Relaxed point defects in InAl2P3 (Cmc21)

Each is one defect in a periodic cell, named by the atoms that it adds and removes. Nearby atoms may have rearranged, and its site needn't be the most stable one. Unless it was free, the lattice is the bulk crystal's, which may come from another functional.

Si in place of one P atom (Al24In12P35Si, charge +1, atomic moments summing to 1 μB), relaxed in r2SCAN+rVV10:
72
Lattice="-11.849 0 0 -5.9245 -10.2675 0 0 0 12.9868" pbc="T T T"
Al -13.86 -7.955 0.004
In -11.83 -4.596 0.013
In -5.904 -1.176 0.009
Al -9.841 -1.116 0.007
P -13.963 -7.917 2.382
P -9.79 -7.92 2.374
P -8.05 -4.484 2.365
P -3.834 -4.505 2.369
P -9.75 -1.131 2.38
P -2.095 -1.098 2.373
Si -5.894 -8.177 2.577
P -11.856 -4.707 2.559
P -5.921 -1.277 2.557
In -5.967 -5.626 3.218
Al -15.701 -9.245 3.325
Al -8.051 -9.204 3.305
In -11.884 -9.103 3.277
Al -13.861 -5.73 3.267
Al -9.856 -5.724 3.262
In -11.854 -2.265 3.276
Al -7.919 -2.315 3.267
Al -3.938 -2.309 3.272
P -13.92 -5.773 5.636
P -9.75 -5.776 5.628
P -3.817 -2.358 5.636
P -7.992 -2.347 5.637
P -15.631 -9.228 5.681
P -8.002 -9.191 5.66
P -11.839 -8.998 5.816
P -5.923 -5.586 5.783
P -11.84 -2.148 5.818
Al -13.832 -7.962 6.528
Al -9.842 -7.956 6.513
In -5.88 -8.032 6.512
In -11.833 -4.597 6.519
Al -7.929 -4.551 6.489
Al -3.907 -4.556 6.49
In -5.903 -1.18 6.519
Al -9.828 -1.147 6.535
Al -1.993 -1.133 6.515
P -13.946 -7.913 8.897
P -9.771 -7.924 8.882
P -8.029 -4.486 8.862
P -3.839 -4.504 8.866
P -9.769 -1.087 8.902
P -2.096 -1.064 8.887
P -5.922 -8.112 9.054
P -11.846 -4.694 9.061
P -5.92 -1.271 9.058
Al -15.773 -9.144 9.75
Al -7.932 -9.133 9.741
Al -13.854 -5.717 9.748
Al -9.842 -5.721 9.741
In -5.94 -5.654 9.727
Al -7.925 -2.297 9.745
Al -3.919 -2.299 9.737
In -11.862 -9.093 9.763
In -11.864 -2.249 9.767
P -15.682 -9.188 12.135
P -8.004 -9.172 12.125
P -13.922 -5.756 12.123
P -9.745 -5.772 12.116
P -8.001 -2.322 12.117
P -3.813 -2.339 12.112
P -11.858 -8.991 12.307
P -5.926 -5.508 12.268
P -11.844 -2.144 12.311
Al -9.851 -7.961 12.981
In -5.927 -7.936 12.961
Al -7.94 -4.52 12.977
Al -3.902 -4.528 12.977
Al -1.994 -1.109 12.98

Si in place of one P atom (Al48In24P71Si, charge -1), relaxed in r2SCAN+rVV10:
144
Lattice="11.849 6.845 6.4934 -11.849 6.845 6.4934 0 -13.69 6.4934" pbc="T T T"
P -2.121 -1.09 2.381
P 2.128 -1.093 2.38
P -3.867 2.344 2.381
P 3.869 2.345 2.382
P 0.003 -4.678 2.569
Si 0.002 2.13 2.585
In 0.002 -2.205 3.249
Al -2.04 1.114 3.264
Al 2.043 1.111 3.264
P -2.095 -5.77 5.628
P 2.096 -5.772 5.628
P -3.834 -2.353 5.627
P 3.834 -2.352 5.627
P -8.019 4.496 5.627
P -3.827 4.494 5.629
P 3.828 4.495 5.629
P 8.02 4.495 5.627
P -2.118 1.064 5.651
P 2.12 1.062 5.65
P -0.002 -8.997 5.783
P -0.001 -2.143 5.805
P -5.932 1.272 5.805
P 5.928 1.271 5.805
P -0.001 4.719 5.815
Al -1.994 -7.969 6.506
Al 1.992 -7.972 6.505
In 0.001 -4.598 6.497
Al -3.918 -4.547 6.502
Al 3.916 -4.544 6.503
In -5.921 -1.178 6.508
In 5.922 -1.178 6.508
Al -2.012 -1.122 6.508
Al 2.012 -1.125 6.508
In 0.001 2.249 6.455
Al -7.933 2.302 6.501
Al -3.924 2.297 6.51
Al 3.923 2.299 6.51
Al 7.931 2.299 6.501
Al -9.836 5.741 6.499
In -5.92 5.664 6.501
Al -2.002 5.725 6.503
Al 2.001 5.723 6.502
In 5.923 5.665 6.501
Al 9.836 5.744 6.498
In 0.001 -11.45 6.557
P -2.095 -7.895 8.877
P 2.097 -7.896 8.876
P -8.015 -4.487 8.866
P -3.834 -4.484 8.876
P 3.837 -4.484 8.878
P 8.019 -4.49 8.865
P -9.754 -1.07 8.866
P -2.092 -1.075 8.883
P 2.096 -1.078 8.884
P 9.758 -1.069 8.867
P -8.008 2.334 8.877
P 8.012 2.334 8.877
P -3.833 2.353 8.884
P 3.837 2.354 8.886
P -2.095 5.781 8.88
P 2.1 5.779 8.879
P -3.809 9.2 8.873
P 3.813 9.201 8.873
P 0.003 -4.691 9.049
P 0.003 2.153 9.027
P -5.921 -8.113 9.06
P 5.925 -8.114 9.059
P -5.923 -1.27 9.056
P 5.929 -1.271 9.057
P -5.917 5.578 9.053
P 5.924 5.577 9.053
P 0.003 9.006 9.057
Al -3.904 -9.146 9.738
In 0.001 -9.124 9.737
Al 3.906 -9.144 9.738
Al -2.01 -5.717 9.741
Al 2.013 -5.72 9.74
Al -7.934 -2.294 9.749
Al 7.938 -2.298 9.748
Al -9.845 1.124 9.747
Al -1.998 1.129 9.736
Al 2.003 1.126 9.736
Al 9.848 1.127 9.747
Al -7.919 4.53 9.742
Al 7.925 4.529 9.741
Al -3.916 4.55 9.748
In 0.002 4.601 9.732
Al 3.921 4.553 9.748
In -5.904 8.037 9.746
In 5.906 8.036 9.746
In -5.925 -5.661 9.751
In 5.927 -5.661 9.751
Al -3.919 -2.297 9.751
Al 3.923 -2.295 9.751
In 0.001 -2.246 9.752
In -5.92 1.176 9.759
In 5.924 1.175 9.759
Al -1.998 7.976 9.751
Al 2.002 7.972 9.75
P -9.754 -5.768 12.094
P -2.093 -5.768 12.119
P 2.094 -5.769 12.119
P 9.755 -5.766 12.093
P -8.023 -2.348 12.124
P -3.835 -2.349 12.125
P 3.836 -2.347 12.125
P 8.024 -2.349 12.123
P -2.092 1.075 12.114
P 2.093 1.073 12.114
P -3.832 4.5 12.121
P 3.832 4.501 12.121
P -2.088 7.925 12.125
P 2.088 7.923 12.125
P -5.924 -5.572 12.298
P 5.922 -5.571 12.298
P -0.001 -2.154 12.299
P -5.926 1.269 12.306
P 5.923 1.268 12.306
P -0.001 4.695 12.285
P -0.001 11.55 12.306
Al -7.94 -4.552 12.991
In 0.001 -4.608 13
Al 7.941 -4.554 12.991
Al -3.915 -4.548 12.993
Al 3.915 -4.545 12.993
In -5.932 -1.185 13.005
In 5.934 -1.185 13.006
Al -2.007 -1.122 12.988
Al 2.007 -1.125 12.988
In 0.001 2.245 12.993
Al -3.918 2.301 12.988
Al 3.917 2.303 12.988
Al -2.005 5.726 12.988
Al 2.004 5.723 12.988
In 0.001 9.102 13.009
P -2.092 -1.07 15.361
P 2.095 -1.07 15.36
P 0.004 2.156 15.535
Al -3.915 -2.296 16.239
Al 3.918 -2.293 16.239
Al -2.008 1.127 16.231
Al 2.013 1.126 16.232
In 0.001 4.609 16.245
In 0.002 -2.23 16.251

Si in place of one P atom (Al48In24P71Si, atomic moments summing to 0.5 μB), loosely relaxed in r2SCAN+rVV10:
144
Lattice="11.849 6.845 6.4934 -11.849 6.845 6.4934 0 -13.69 6.4934" pbc="T T T"
P -2.086 -1.076 2.381
P 2.123 -1.146 2.366
P 3.804 2.333 2.379
P -3.812 2.357 2.38
Si 0.019 2.161 2.546
P 0.003 -4.7 2.558
In 0.007 -2.252 3.261
Al 2.04 1.009 3.28
Al -2.067 1.084 3.341
P -2.097 -5.769 5.623
P 2.096 -5.772 5.627
P -3.832 -2.35 5.629
P 3.833 -2.356 5.631
P -8.015 4.488 5.622
P -3.829 4.498 5.629
P 3.823 4.492 5.629
P 8.021 4.502 5.629
P -2.114 1.061 5.689
P 2.099 1.055 5.651
P -0.004 -8.984 5.769
P -0.001 -2.155 5.808
P -5.924 1.268 5.803
P 5.924 1.27 5.804
P -0.01 4.709 5.812
In 0.04 -11.43 6.5
Al -2.001 -7.965 6.492
Al 1.994 -7.971 6.496
In -0.001 -4.61 6.502
Al 3.918 -4.55 6.503
Al -3.917 -4.548 6.501
In -5.924 -1.182 6.51
In 5.923 -1.182 6.509
Al -2.007 -1.142 6.523
Al 2.008 -1.139 6.516
Al -7.931 2.296 6.498
Al -3.933 2.311 6.522
In 0.002 2.256 6.495
Al 3.921 2.3 6.506
Al 7.934 2.302 6.496
Al -9.837 5.723 6.482
In -5.927 5.665 6.5
Al -2.009 5.729 6.509
Al 2.002 5.724 6.498
In 5.921 5.663 6.497
Al 9.847 5.742 6.491
P -2.123 -7.872 8.865
P 2.071 -7.915 8.873
P -8.013 -4.492 8.863
P -3.839 -4.48 8.874
P 3.831 -4.497 8.878
P 8.015 -4.498 8.87
P -9.75 -1.075 8.863
P -2.091 -1.077 8.891
P 2.095 -1.079 8.886
P 9.752 -1.073 8.865
P -8.002 2.319 8.874
P 8.021 2.346 8.871
P -3.833 2.353 8.889
P 3.837 2.353 8.879
P -2.094 5.776 8.883
P 2.1 5.776 8.873
P -3.835 9.196 8.876
P 3.832 9.197 8.87
P 0.006 2.154 9.047
P 5.935 5.58 9.048
P -5.927 -8.113 9.052
P 5.905 -8.128 9.057
P -0.002 -4.69 9.05
P -5.924 -1.274 9.056
P 5.926 -1.27 9.056
P -5.923 5.571 9.051
P 0 9 9.055
Al 3.884 -9.154 9.744
Al -3.916 -9.13 9.745
In -0.06 -9.074 9.743
Al -2.018 -5.697 9.747
Al 2.001 -5.725 9.742
In 5.923 -5.67 9.748
Al -7.934 -2.3 9.746
Al 3.922 -2.303 9.749
Al 7.933 -2.302 9.743
Al -9.84 1.114 9.746
Al -2.001 1.127 9.743
Al 2.01 1.122 9.745
Al 9.845 1.119 9.743
Al -7.907 4.505 9.749
Al 7.932 4.537 9.749
In 0.004 4.606 9.745
Al 3.924 4.552 9.745
In -5.928 8.024 9.749
Al -2.007 7.973 9.747
Al 2.006 7.97 9.745
In -5.926 -5.659 9.751
Al -3.921 -2.296 9.753
In 0.002 -2.247 9.757
In -5.916 1.166 9.762
In 5.929 1.179 9.755
Al -3.916 4.55 9.752
In 5.923 8.031 9.751
P -9.743 -5.784 12.081
P -2.096 -5.769 12.123
P 2.093 -5.77 12.119
P 9.773 -5.761 12.104
P -8.025 -2.352 12.123
P 3.834 -2.351 12.122
P -3.836 -2.349 12.126
P 8.017 -2.347 12.121
P -2.094 1.073 12.117
P 2.095 1.071 12.119
P -3.834 4.497 12.124
P 3.834 4.499 12.117
P -2.093 7.921 12.12
P 2.092 7.919 12.119
P -5.924 -5.573 12.3
P 5.932 -5.573 12.3
P -0.003 -2.155 12.301
P -5.925 1.265 12.307
P 5.926 1.27 12.3
P -0.001 4.694 12.292
P -0.003 11.539 12.299
Al -7.943 -4.554 12.982
In -0.001 -4.606 13
Al -3.918 -4.545 12.994
Al 3.92 -4.546 12.988
Al 7.95 -4.548 12.983
In -5.932 -1.188 13.001
In 5.926 -1.181 12.998
Al -2.009 -1.123 12.988
Al 2.006 -1.129 12.985
In 0 2.242 12.99
Al -3.918 2.297 12.989
Al 3.92 2.302 12.985
Al -2.007 5.724 12.986
Al 2.007 5.721 12.986
In 0 9.089 12.998
P -2.1 -1.073 15.363
P 2.092 -1.08 15.356
P 0.004 2.154 15.534
Al -3.927 -2.297 16.238
Al 3.916 -2.296 16.235
In -0.004 -2.235 16.243
Al -2.005 1.126 16.227
Al 2.014 1.118 16.215
In 0.001 4.611 16.226
